Relaxed point defects in TiSn4O10 (P-1)

Each is one defect in a periodic cell, named by the atoms that it adds and removes. Nearby atoms may have rearranged, and its site needn't be the most stable one. Unless it was free, the lattice is the bulk crystal's, which may come from another functional.

One interstitial Fe atom (FeO80Sn32Ti8, charge +2, atomic moments summing to 3.9 μB), loosely relaxed in HSE06:
121
Lattice="9.4578 -5.6792 0.0118 9.4711 5.6783 -0.0092 0.011 2.6029 13.1172" pbc="T T T"
O 8.012 -4.509 0.804
O 3.299 1.126 0.762
O 8.04 1.156 0.799
O 12.731 1.17 0.818
O 3.841 -1.675 0.882
O 13.195 -1.685 0.941
O 8.529 -1.644 0.871
O 8.529 3.999 0.853
O 10.788 -3.107 1.715
O 6.142 -2.956 1.821
O 15.119 -0.195 1.824
O 6.145 2.72 1.786
O 10.828 2.739 1.785
O 10.358 5.452 1.823
O 5.663 -0.168 1.852
O 10.461 -0.243 1.892
Ti 14.447 -1.751 2.613
Ti 4.774 -1.74 2.601
Ti 9.218 -1.748 2.597
Fe 11.83 -1.75 2.601
Sn 2.371 0.947 2.56
Sn 7.102 1.091 2.613
Sn 16.566 1.09 2.614
Ti 9.429 3.919 2.595
Sn 11.832 1.234 2.666
O 3.741 2.428 3.329
O 8.543 -3.299 3.408
O 3.379 -0.569 3.421
O 8.064 -0.547 3.42
O 8.54 2.353 3.371
O 13.316 2.409 3.392
O 8.064 5.126 3.385
O 12.879 -0.403 3.498
O 10.48 -1.823 4.289
O 5.683 3.818 4.342
O 10.374 3.845 4.334
O 5.685 -1.829 4.362
O 1.476 0.998 4.405
O 6.167 1.014 4.424
O 15.652 0.997 4.43
O 10.909 1.042 4.462
Sn 9.522 -3.455 5.249
Sn 4.691 2.2 5.224
Sn 9.449 2.229 5.245
Sn 14.231 2.231 5.245
Sn 11.837 5.01 5.219
Sn 7.14 5.054 5.236
Sn 7.082 -0.634 5.266
Sn 11.835 -0.556 5.329
O 3.803 0.551 6.046
O 8.539 0.56 6.045
O 8.582 6.254 6.027
O 8.068 -2.258 6.055
O 12.752 -2.246 6.059
O 13.296 0.595 6.085
O 8.025 3.413 6.056
O 12.772 3.4 6.056
O 6.177 4.911 7.048
O 10.414 -3.614 7.081
O 6.165 -0.785 7.082
O 10.883 -0.779 7.098
O 5.646 2.071 7.057
O 10.393 2.063 7.072
O 15.155 2.072 7.071
O 10.899 4.891 7.05
Sn 7.111 -2.41 7.909
Sn 11.839 -2.406 7.922
Sn 4.734 0.418 7.901
Sn 9.455 0.431 7.907
Sn 14.222 0.434 7.917
Sn 7.082 3.28 7.896
Sn 11.832 3.277 7.899
Sn 9.48 6.093 7.889
O 3.283 1.606 8.68
O 7.995 1.609 8.669
O 12.743 1.607 8.676
O 17.482 1.603 8.678
O 8.547 -1.229 8.761
O 13.304 -1.238 8.758
O 8.556 4.44 8.751
O 13.287 4.449 8.758
O 10.841 -2.545 9.717
O 15.133 0.22 9.748
O 6.126 3.131 9.716
O 10.843 3.136 9.704
O 15.577 3.14 9.708
O 10.4 5.9 9.733
O 5.658 0.228 9.753
O 10.373 0.228 9.755
Ti 9.46 -1.359 10.484
Sn 2.374 1.494 10.5
Sn 7.128 1.491 10.504
Sn 11.828 1.502 10.49
Sn 16.554 1.504 10.502
Ti 4.768 4.309 10.476
Ti 9.483 4.331 10.48
Ti 14.215 4.342 10.488
O 8.095 -0.145 11.312
O 12.847 -0.13 11.269
O 3.831 2.772 11.253
O 8.575 2.763 11.27
O 13.267 2.766 11.257
O 18 2.761 11.257
O 8.111 5.555 11.274
O 12.845 5.556 11.299
O 10.368 -1.488 12.221
O 5.667 4.226 12.248
O 10.401 4.236 12.245
O 6.217 1.387 12.33
O 10.947 1.365 12.341
O 15.632 1.379 12.342
O 15.093 4.212 12.254
O 10.943 7.082 12.323
Sn 11.852 -0.367 12.998
Sn 7.083 -0.297 13.084
Sn 4.768 2.56 13.09
Sn 9.526 2.592 13.108
Sn 14.149 2.561 13.092
Sn 7.145 5.392 13.053
Sn 11.86 5.425 13.093
Sn 9.455 8.234 13.08

One interstitial Fe atom (FeO80Sn32Ti8, charge +1, atomic moments summing to 3 μB), loosely relaxed in HSE06:
121
Lattice="9.4578 -5.6792 0.0118 9.4711 5.6783 -0.0092 0.011 2.6029 13.1172" pbc="T T T"
Sn 14.151 -0.029 0.002
O 8.036 -4.481 0.812
O 3.305 1.138 0.775
O 8.056 1.151 0.801
O 12.715 1.191 0.819
O 3.838 -1.663 0.887
O 8.533 -1.641 0.872
O 13.149 -1.645 0.897
O 8.54 4.009 0.859
O 10.784 -3.111 1.722
O 6.153 -2.927 1.826
O 15.129 -0.118 1.782
O 6.162 2.676 1.761
O 10.823 2.747 1.799
O 10.369 5.459 1.834
O 5.663 -0.172 1.859
O 10.457 -0.239 1.895
Ti 9.224 -1.764 2.603
Fe 11.796 -1.75 2.611
Ti 14.411 -1.777 2.601
Ti 4.781 -1.743 2.607
Sn 2.385 0.953 2.586
Sn 7.104 1.096 2.619
Sn 16.537 1.072 2.605
Ti 9.42 3.931 2.612
Sn 11.829 1.232 2.669
O 8.527 -3.313 3.411
O 3.379 -0.584 3.433
O 8.07 -0.548 3.424
O 3.694 2.394 3.395
O 8.548 2.352 3.385
O 13.319 2.401 3.398
O 8.068 5.125 3.393
O 12.848 -0.411 3.504
O 10.466 -1.837 4.307
O 10.38 3.84 4.347
O 5.685 -1.836 4.371
O 1.449 0.973 4.415
O 6.174 0.994 4.431
O 15.654 0.997 4.441
O 5.698 3.798 4.433
O 10.905 1.037 4.472
Sn 4.704 2.213 5.234
Sn 14.233 2.221 5.25
Sn 7.109 5.023 5.236
Sn 11.841 5.009 5.23
Sn 9.502 -3.476 5.251
Sn 7.083 -0.638 5.27
Sn 11.833 -0.57 5.337
Sn 9.451 2.228 5.257
O 8.561 6.237 6.034
O 8.06 -2.265 6.061
O 12.737 -2.25 6.086
O 3.807 0.552 6.056
O 8.545 0.554 6.053
O 13.294 0.589 6.093
O 8.048 3.414 6.089
O 12.773 3.395 6.063
O 10.396 -3.619 7.089
O 6.168 -0.787 7.09
O 10.876 -0.78 7.109
O 5.647 2.064 7.079
O 10.399 2.058 7.083
O 15.146 2.072 7.083
O 6.19 4.919 7.084
O 10.902 4.89 7.06
Sn 7.107 -2.411 7.915
Sn 11.83 -2.41 7.928
Sn 4.734 0.416 7.908
Sn 9.453 0.429 7.915
Sn 14.22 0.426 7.925
Sn 7.081 3.277 7.906
Sn 11.836 3.276 7.906
Sn 9.468 6.085 7.889
O 3.276 1.601 8.686
O 7.996 1.606 8.678
O 12.744 1.606 8.684
O 17.475 1.601 8.689
O 8.547 -1.233 8.77
O 13.301 -1.243 8.766
O 8.558 4.435 8.764
O 13.29 4.448 8.763
O 10.84 -2.544 9.725
O 6.126 3.132 9.725
O 10.849 3.14 9.712
O 15.58 3.143 9.717
O 10.394 5.904 9.737
O 5.655 0.232 9.762
O 10.373 0.23 9.76
O 15.129 0.221 9.759
Ti 9.462 -1.354 10.497
Sn 2.372 1.495 10.505
Sn 7.125 1.495 10.509
Sn 11.831 1.507 10.497
Sn 16.554 1.504 10.515
Ti 4.764 4.312 10.484
Ti 9.481 4.334 10.493
Ti 14.213 4.341 10.505
O 8.097 -0.14 11.315
O 12.841 -0.131 11.262
O 3.828 2.771 11.262
O 8.575 2.765 11.271
O 13.274 2.773 11.268
O 18.007 2.766 11.265
O 8.114 5.552 11.286
O 12.838 5.559 11.306
O 10.378 -1.48 12.226
O 5.667 4.227 12.243
O 10.4 4.245 12.248
O 6.22 1.397 12.338
O 10.926 1.363 12.327
O 15.639 1.379 12.337
O 15.096 4.232 12.25
O 10.943 7.091 12.329
Sn 11.864 -0.347 13.009
Sn 7.089 -0.286 13.094
Sn 4.77 2.572 13.102
Sn 9.529 2.594 13.114
Sn 7.144 5.398 13.071
Sn 11.854 5.437 13.107
Sn 9.46 8.248 13.095

One interstitial Fe atom (FeO80Sn32Ti8), loosely relaxed in HSE06:
121
Lattice="9.4578 -5.6792 0.0118 9.4711 5.6783 -0.0092 0.011 2.6029 13.1172" pbc="T T T"
O 8.006 -4.503 0.808
O 3.286 1.133 0.768
O 8.047 1.163 0.816
O 12.728 1.184 0.816
O 3.833 -1.671 0.887
O 8.531 -1.641 0.865
O 8.525 4.004 0.862
O 13.114 -1.663 1.017
O 10.782 -3.083 1.732
O 6.131 -2.956 1.82
O 5.663 -0.174 1.85
O 15.111 -0.182 1.824
O 6.113 2.717 1.793
O 10.814 2.725 1.791
O 10.354 5.461 1.828
O 10.541 -0.317 1.91
Ti 9.255 -1.773 2.588
Ti 4.763 -1.74 2.605
Fe 11.832 -1.746 2.605
Ti 14.402 -1.728 2.639
Sn 2.359 0.974 2.573
Sn 7.099 1.093 2.619
Sn 16.562 1.09 2.617
Ti 9.435 3.92 2.612
Sn 11.838 1.21 2.659
O 3.658 2.51 3.302
O 8.542 -3.31 3.404
O 3.389 -0.553 3.414
O 8.092 -0.541 3.414
O 8.536 2.363 3.378
O 13.313 2.407 3.387
O 8.071 5.13 3.386
O 12.887 -0.418 3.483
O 10.558 -1.835 4.202
O 10.38 3.848 4.33
O 5.683 -1.83 4.357
O 1.48 0.987 4.415
O 6.158 1.01 4.418
O 15.653 0.996 4.431
O 5.68 3.825 4.351
O 10.92 1.039 4.46
Sn 4.689 2.202 5.241
Sn 7.141 5.046 5.241
Sn 11.849 5.001 5.221
Sn 9.527 -3.464 5.252
Sn 7.09 -0.639 5.258
Sn 11.845 -0.577 5.316
Sn 9.46 2.227 5.251
Sn 14.232 2.231 5.25
O 8.539 0.565 6.048
O 8.574 6.244 6.034
O 8.08 -2.253 6.059
O 12.75 -2.252 6.082
O 3.803 0.542 6.054
O 13.304 0.584 6.081
O 8.028 3.406 6.066
O 12.773 3.388 6.063
O 10.41 -3.617 7.099
O 6.169 -0.787 7.085
O 10.874 -0.782 7.092
O 5.65 2.071 7.078
O 10.393 2.068 7.084
O 15.155 2.069 7.08
O 6.177 4.909 7.06
O 10.902 4.888 7.056
Sn 7.112 -2.408 7.917
Sn 11.826 -2.403 7.938
Sn 4.735 0.411 7.913
Sn 9.457 0.428 7.911
Sn 14.221 0.43 7.923
Sn 7.082 3.276 7.908
Sn 11.829 3.279 7.912
Sn 9.475 6.087 7.897
O 3.278 1.605 8.695
O 7.994 1.603 8.684
O 12.739 1.599 8.682
O 17.471 1.598 8.694
O 8.546 -1.231 8.783
O 13.295 -1.236 8.784
O 8.549 4.43 8.768
O 13.282 4.44 8.777
O 10.834 -2.546 9.746
O 6.119 3.132 9.733
O 10.838 3.127 9.719
O 15.572 3.137 9.724
O 5.661 0.227 9.776
O 10.38 0.221 9.77
O 15.126 0.22 9.764
O 10.398 5.896 9.754
Ti 9.466 -1.35 10.5
Sn 2.372 1.487 10.51
Sn 7.124 1.495 10.516
Sn 11.838 1.498 10.499
Sn 16.549 1.502 10.518
Ti 4.758 4.307 10.487
Ti 9.475 4.328 10.491
Ti 14.222 4.345 10.503
O 8.099 -0.138 11.325
O 12.858 -0.125 11.301
O 3.826 2.772 11.262
O 8.565 2.763 11.277
O 13.266 2.764 11.265
O 17.993 2.762 11.269
O 8.11 5.558 11.296
O 12.85 5.562 11.318
O 10.359 -1.481 12.242
O 6.209 1.392 12.339
O 10.944 1.368 12.334
O 5.667 4.22 12.26
O 10.403 4.241 12.253
O 15.1 4.217 12.262
O 10.943 7.088 12.333
O 15.616 1.37 12.355
Sn 11.838 -0.344 13.027
Sn 7.082 -0.286 13.094
Sn 4.757 2.566 13.101
Sn 9.529 2.591 13.112
Sn 14.142 2.569 13.105
Sn 7.136 5.395 13.076
Sn 11.849 5.432 13.105
Sn 9.448 8.232 13.087

One interstitial Ni atom (NiO80Sn32Ti8, charge +2, atomic moments summing to 1.9 μB), loosely relaxed in r2SCAN:
121
Lattice="9.4578 -5.6792 0.0118 9.4711 5.6783 -0.0092 0.011 2.6029 13.1172" pbc="T T T"
O 8.01 -4.5 0.81
O 3.286 1.135 0.768
O 8.042 1.161 0.808
O 12.717 1.167 0.811
O 3.828 -1.673 0.889
O 8.518 -1.639 0.861
O 8.522 4.004 0.858
O 13.159 -1.674 0.992
O 10.766 -3.077 1.742
O 6.141 -2.941 1.829
O 15.112 -0.17 1.82
O 6.137 2.731 1.79
O 10.813 2.727 1.791
O 10.352 5.465 1.834
O 10.481 -0.281 1.909
O 5.654 -0.154 1.853
Ti 9.206 -1.761 2.591
Ti 4.762 -1.73 2.609
Ni 11.826 -1.747 2.612
Ti 14.446 -1.724 2.63
Sn 2.358 0.982 2.573
Sn 7.094 1.097 2.618
Sn 16.559 1.096 2.619
Ti 9.428 3.923 2.6
Sn 11.832 1.208 2.662
O 3.709 2.473 3.323
O 8.533 -3.31 3.422
O 3.378 -0.548 3.424
O 8.056 -0.545 3.424
O 8.532 2.353 3.379
O 13.306 2.41 3.389
O 8.049 5.124 3.386
O 12.887 -0.421 3.485
O 10.499 -1.824 4.25
O 10.371 3.857 4.336
O 5.677 -1.82 4.368
O 1.474 1.015 4.421
O 6.151 1.024 4.425
O 15.639 1.003 4.434
O 5.679 3.825 4.362
O 10.907 1.046 4.464
Sn 4.68 2.207 5.227
Sn 9.449 2.235 5.246
Sn 14.22 2.235 5.245
Sn 11.832 5.017 5.22
Sn 7.135 5.061 5.243
Sn 9.519 -3.443 5.253
Sn 7.07 -0.624 5.27
Sn 11.835 -0.566 5.309
O 3.799 0.55 6.048
O 8.535 0.564 6.043
O 8.576 6.26 6.029
O 12.738 -2.252 6.063
O 8.066 -2.247 6.056
O 13.293 0.59 6.079
O 8.022 3.416 6.062
O 12.76 3.399 6.057
O 10.403 -3.601 7.091
O 6.159 -0.778 7.089
O 10.871 -0.778 7.086
O 5.637 2.08 7.061
O 10.386 2.07 7.076
O 15.147 2.079 7.073
O 6.172 4.92 7.056
O 10.891 4.899 7.052
Sn 7.106 -2.406 7.91
Sn 11.829 -2.397 7.929
Sn 4.73 0.423 7.905
Sn 9.45 0.432 7.906
Sn 14.213 0.437 7.917
Sn 7.074 3.282 7.899
Sn 11.823 3.283 7.903
Sn 9.473 6.097 7.892
O 3.273 1.607 8.679
O 7.985 1.605 8.667
O 12.731 1.605 8.672
O 17.469 1.6 8.68
O 8.542 -1.228 8.764
O 13.289 -1.23 8.765
O 8.547 4.44 8.753
O 13.276 4.452 8.762
O 10.831 -2.538 9.727
O 6.117 3.14 9.722
O 10.833 3.139 9.71
O 15.569 3.148 9.712
O 10.396 5.906 9.739
O 5.651 0.239 9.76
O 10.369 0.233 9.759
O 15.121 0.23 9.756
Ti 9.452 -1.353 10.495
Sn 2.366 1.499 10.503
Sn 7.119 1.502 10.508
Sn 11.822 1.502 10.492
Sn 16.543 1.511 10.509
Ti 4.755 4.321 10.486
Ti 9.473 4.334 10.484
Ti 14.206 4.35 10.493
O 8.086 -0.139 11.313
O 12.846 -0.116 11.296
O 3.816 2.777 11.257
O 8.564 2.767 11.277
O 13.257 2.766 11.257
O 17.987 2.766 11.264
O 8.104 5.563 11.278
O 12.84 5.562 11.307
O 10.358 -1.471 12.234
O 6.204 1.398 12.337
O 10.945 1.386 12.349
O 5.659 4.234 12.256
O 10.392 4.249 12.251
O 15.084 4.216 12.261
O 10.94 7.096 12.333
O 15.617 1.382 12.353
Sn 11.834 -0.342 13.033
Sn 7.072 -0.29 13.088
Sn 4.752 2.567 13.096
Sn 9.52 2.598 13.117
Sn 14.135 2.562 13.098
Sn 7.141 5.397 13.06
Sn 11.849 5.433 13.102
Sn 9.449 8.243 13.088

One interstitial Ni atom (NiO80Sn32Ti8, charge +4), loosely relaxed in r2SCAN:
121
Lattice="9.4578 -5.6792 0.0118 9.4711 5.6783 -0.0092 0.011 2.6029 13.1172" pbc="T T T"
O 8.023 -4.5 0.822
O 3.29 1.133 0.784
O 8.088 1.143 0.83
O 12.717 1.155 0.823
O 3.829 -1.684 0.905
O 8.547 -1.631 0.862
O 8.507 3.987 0.866
O 13.037 -1.684 1.138
O 10.823 -3.017 1.795
O 6.178 -2.933 1.835
O 15.095 -0.174 1.813
O 6.125 2.709 1.777
O 10.798 2.706 1.784
O 10.325 5.47 1.833
O 5.67 -0.161 1.85
O 10.625 -0.42 1.975
Ti 9.156 -1.763 2.596
Ni 11.834 -1.756 2.628
Ti 4.79 -1.731 2.604
Ti 14.515 -1.733 2.629
Sn 2.35 0.925 2.566
Sn 7.099 1.09 2.62
Sn 16.567 1.091 2.622
Ti 9.411 3.907 2.604
Sn 11.852 1.247 2.677
O 3.588 2.587 3.277
O 8.563 -3.317 3.433
O 3.404 -0.546 3.438
O 8.083 -0.534 3.44
O 8.528 2.346 3.386
O 13.344 2.391 3.397
O 8.023 5.1 3.385
O 12.847 -0.493 3.454
O 10.629 -1.832 4.13
O 10.381 3.853 4.325
O 5.705 -1.815 4.363
O 1.488 1.012 4.417
O 6.12 1.031 4.41
O 15.641 0.99 4.427
O 5.662 3.808 4.366
O 10.916 1.036 4.458
Sn 11.841 5.012 5.229
Sn 9.522 -3.483 5.264
Sn 7.065 -0.605 5.29
Sn 4.691 2.221 5.282
Sn 9.456 2.24 5.254
Sn 14.254 2.255 5.26
Sn 7.138 5.062 5.258
Sn 11.844 -0.539 5.354
O 8.106 -2.232 6.042
O 8.536 0.573 6.042
O 8.582 6.248 6.037
O 12.734 -2.244 6.069
O 3.803 0.557 6.052
O 13.326 0.59 6.063
O 8.02 3.412 6.06
O 12.776 3.399 6.06
O 10.417 -3.611 7.087
O 6.159 -0.793 7.097
O 10.844 -0.802 7.078
O 5.653 2.068 7.079
O 10.406 2.054 7.069
O 15.18 2.064 7.071
O 6.163 4.9 7.054
O 10.893 4.89 7.051
Sn 7.128 -2.415 7.911
Sn 11.827 -2.4 7.947
Sn 4.731 0.417 7.916
Sn 9.452 0.435 7.914
Sn 14.229 0.436 7.924
Sn 7.088 3.279 7.905
Sn 11.828 3.276 7.903
Sn 9.483 6.095 7.902
O 3.281 1.608 8.687
O 7.99 1.602 8.671
O 12.746 1.603 8.669
O 17.483 1.597 8.691
O 8.545 -1.226 8.773
O 13.281 -1.222 8.777
O 8.557 4.437 8.755
O 13.274 4.45 8.766
O 10.826 -2.549 9.741
O 6.114 3.132 9.721
O 10.837 3.126 9.711
O 15.566 3.141 9.707
O 10.412 5.894 9.742
O 5.655 0.23 9.765
O 10.388 0.219 9.761
O 15.132 0.217 9.758
Ti 9.449 -1.359 10.489
Sn 2.376 1.493 10.511
Sn 7.116 1.491 10.505
Sn 11.839 1.492 10.489
Sn 16.533 1.509 10.514
Ti 4.776 4.306 10.481
Ti 9.49 4.334 10.466
Ti 14.208 4.346 10.478
O 8.108 -0.13 11.321
O 12.885 -0.098 11.324
O 3.81 2.784 11.269
O 8.55 2.77 11.258
O 13.255 2.768 11.267
O 17.968 2.771 11.271
O 8.119 5.573 11.276
O 12.851 5.56 11.316
O 10.34 -1.485 12.264
O 6.219 1.391 12.345
O 5.674 4.21 12.264
O 10.399 4.227 12.252
O 15.097 4.218 12.257
O 10.939 7.083 12.339
O 10.962 1.368 12.358
O 15.588 1.354 12.373
Sn 11.832 -0.381 13.003
Sn 7.161 5.363 13.041
Sn 7.082 -0.303 13.079
Sn 4.754 2.549 13.092
Sn 9.511 2.571 13.054
Sn 14.15 2.598 13.088
Sn 11.848 5.42 13.098
Sn 9.43 8.211 13.077

One interstitial Ni atom (NiO80Sn32Ti8), loosely relaxed in r2SCAN:
121
Lattice="9.4578 -5.6792 0.0118 9.4711 5.6783 -0.0092 0.011 2.6029 13.1172" pbc="T T T"
Sn 7.126 -2.841 0.014
Sn 14.209 0.02 0.008
Sn 7.096 2.83 -0.005
O 7.997 -4.519 0.791
O 13.304 -1.687 0.774
O 3.303 1.142 0.77
O 7.999 1.166 0.772
O 12.734 1.193 0.811
O 3.85 -1.667 0.868
O 8.587 -1.663 0.874
O 8.549 4.014 0.868
O 10.851 -3.046 1.741
O 6.13 -2.949 1.823
O 10.375 -0.06 1.849
O 6.113 2.701 1.806
O 10.854 2.805 1.791
O 0.901 -0.16 1.856
O 5.666 -0.168 1.864
O 15.101 -0.175 1.867
Ni 11.811 -1.458 2.161
Ti 14.216 -1.789 2.614
Ti 4.778 -1.725 2.613
Ti 9.457 -1.743 2.65
Sn 2.398 1.042 2.615
Sn 7.122 1.095 2.625
Sn 16.56 1.091 2.622
Ti 9.451 3.964 2.615
Sn 11.815 1.254 2.664
O 8.553 -3.335 3.393
O 3.367 -0.58 3.408
O 8.109 -0.533 3.422
O 12.813 -0.449 3.435
O 3.835 2.289 3.41
O 8.568 2.368 3.368
O 13.315 2.396 3.396
O 8.084 5.13 3.402
O 5.673 -1.836 4.37
O 1.472 0.98 4.444
O 5.651 3.83 4.367
O 10.395 3.833 4.357
O 10.375 -1.858 4.454
O 6.233 1.006 4.467
O 10.921 1.023 4.473
O 15.666 1.005 4.458
Sn 9.462 -3.511 5.247
Sn 7.132 -0.673 5.233
Sn 4.746 2.18 5.242
Sn 9.457 2.203 5.241
Sn 14.222 2.203 5.243
Sn 7.1 5.004 5.216
Sn 11.856 5.003 5.219
Sn 11.826 -0.657 5.258
O 13.289 0.538 6.046
O 8.559 6.19 6.039
O 8.015 -2.319 6.076
O 12.764 -2.295 6.075
O 3.828 0.519 6.057
O 8.572 0.526 6.059
O 8.02 3.376 6.057
O 12.772 3.377 6.061
O 10.382 -3.627 7.097
O 6.182 -0.784 7.074
O 10.926 -0.77 7.106
O 5.656 2.064 7.092
O 10.387 2.078 7.084
O 15.115 2.061 7.092
O 6.181 4.896 7.063
O 10.918 4.895 7.061
Sn 7.088 -2.417 7.915
Sn 11.831 -2.426 7.908
Sn 4.745 0.399 7.903
Sn 9.483 0.416 7.906
Sn 14.195 0.397 7.896
Sn 7.1 3.269 7.904
Sn 11.837 3.273 7.904
Sn 9.476 6.076 7.889
O 3.277 1.582 8.675
O 8.009 1.589 8.667
O 12.735 1.587 8.67
O 17.473 1.589 8.675
O 13.307 -1.269 8.751
O 8.553 -1.244 8.761
O 8.56 4.433 8.756
O 13.301 4.43 8.762
O 10.85 -2.538 9.72
O 15.131 0.222 9.742
O 6.138 3.131 9.723
O 15.592 3.143 9.725
O 10.857 3.151 9.714
O 10.393 5.915 9.745
O 5.666 0.235 9.754
O 10.381 0.237 9.763
Ti 9.457 -1.357 10.488
Sn 2.377 1.504 10.502
Sn 7.129 1.486 10.501
Sn 11.839 1.52 10.499
Sn 16.571 1.492 10.502
Ti 4.776 4.32 10.481
Ti 9.482 4.348 10.513
Ti 14.22 4.342 10.513
O 12.838 -0.138 11.232
O 8.577 2.757 11.248
O 8.102 -0.144 11.309
O 3.833 2.766 11.257
O 13.295 2.781 11.262
O 18.027 2.753 11.252
O 8.102 5.543 11.302
O 12.844 5.562 11.295
O 10.375 -1.468 12.231
O 5.65 4.256 12.241
O 10.401 4.258 12.239
O 6.24 1.426 12.341
O 10.953 1.389 12.334
O 15.679 1.428 12.338
O 15.126 4.274 12.259
O 10.949 7.103 12.33
Sn 11.873 -0.345 12.994
Sn 4.772 2.58 13.105
Sn 9.483 2.592 13.102
Sn 11.865 5.444 13.099
Sn 9.47 8.257 13.103

One interstitial Ni atom (NiO80Sn32Ti8, charge +1, atomic moments summing to 1 μB), loosely relaxed in r2SCAN:
121
Lattice="9.4578 -5.6792 0.0118 9.4711 5.6783 -0.0092 0.011 2.6029 13.1172" pbc="T T T"
O 8.006 -4.514 0.797
O 3.3 1.134 0.771
O 8.028 1.158 0.787
O 12.727 1.171 0.813
O 3.849 -1.674 0.875
O 8.556 -1.655 0.863
O 13.253 -1.694 0.867
O 8.543 4.007 0.864
O 10.814 -3.047 1.723
O 6.137 -2.945 1.825
O 15.116 -0.173 1.842
O 6.139 2.708 1.797
O 10.844 2.779 1.788
O 10.366 5.504 1.844
O 5.668 -0.16 1.859
O 10.422 -0.155 1.88
Ni 11.83 -1.56 2.327
Ti 9.329 -1.758 2.628
Ti 14.344 -1.766 2.624
Ti 4.777 -1.722 2.612
Sn 2.384 1.029 2.599
Sn 7.121 1.094 2.623
Sn 16.561 1.092 2.619
Ti 9.447 3.953 2.61
Sn 11.826 1.25 2.668
O 8.541 -3.329 3.405
O 3.377 -0.559 3.412
O 8.086 -0.54 3.428
O 12.863 -0.427 3.447
O 3.79 2.377 3.372
O 8.564 2.359 3.371
O 13.316 2.409 3.395
O 8.078 5.129 3.395
O 10.392 3.841 4.346
O 5.677 -1.827 4.371
O 10.432 -1.849 4.355
O 1.476 0.995 4.434
O 6.206 1.014 4.448
O 15.66 1.003 4.447
O 5.68 3.826 4.367
O 10.921 1.029 4.47
Sn 4.724 2.189 5.231
Sn 9.459 2.215 5.243
Sn 14.226 2.216 5.244
Sn 7.123 5.029 5.229
Sn 11.851 5.007 5.217
Sn 9.492 -3.479 5.25
Sn 7.106 -0.652 5.253
Sn 11.838 -0.626 5.273
O 8.574 6.22 6.034
O 8.039 -2.29 6.067
O 12.761 -2.28 6.068
O 3.824 0.529 6.051
O 8.562 0.539 6.05
O 13.297 0.555 6.056
O 8.028 3.393 6.059
O 12.771 3.384 6.058
O 10.395 -3.616 7.095
O 6.177 -0.784 7.084
O 10.91 -0.777 7.093
O 5.653 2.068 7.077
O 10.389 2.074 7.082
O 15.131 2.067 7.085
O 6.185 4.905 7.061
O 10.914 4.898 7.057
Sn 7.1 -2.418 7.913
Sn 11.836 -2.416 7.916
Sn 4.743 0.407 7.904
Sn 9.476 0.418 7.905
Sn 14.206 0.41 7.903
Sn 7.096 3.27 7.9
Sn 11.835 3.275 7.902
Sn 9.48 6.082 7.891
O 3.28 1.589 8.675
O 8.003 1.59 8.664
O 12.736 1.591 8.669
O 17.475 1.589 8.676
O 13.309 -1.258 8.755
O 8.554 -1.242 8.759
O 8.561 4.431 8.756
O 13.296 4.436 8.761
O 10.847 -2.54 9.721
O 15.131 0.222 9.747
O 6.136 3.131 9.723
O 10.854 3.146 9.713
O 15.586 3.143 9.72
O 10.398 5.909 9.745
O 5.663 0.234 9.758
O 10.378 0.234 9.763
Ti 9.456 -1.361 10.486
Sn 2.377 1.502 10.5
Sn 7.132 1.488 10.502
Sn 11.835 1.511 10.496
Sn 16.561 1.498 10.503
Ti 4.777 4.316 10.479
Ti 9.485 4.34 10.5
Ti 14.218 4.342 10.502
O 12.848 -0.132 11.25
O 8.099 -0.149 11.309
O 3.831 2.77 11.258
O 8.58 2.754 11.259
O 13.285 2.771 11.262
O 18.014 2.752 11.256
O 8.106 5.548 11.29
O 12.845 5.558 11.297
O 10.371 -1.478 12.226
O 5.658 4.245 12.248
O 10.401 4.248 12.246
O 6.23 1.413 12.337
O 10.962 1.383 12.349
O 15.654 1.403 12.345
O 15.11 4.248 12.259
O 10.951 7.096 12.33
Sn 11.864 -0.361 12.995
Sn 7.111 -0.263 13.111
Sn 4.769 2.571 13.1
Sn 9.505 2.588 13.107
Sn 14.19 2.595 13.113
Sn 7.131 5.412 13.088
Sn 11.865 5.435 13.098
Sn 9.465 8.247 13.095
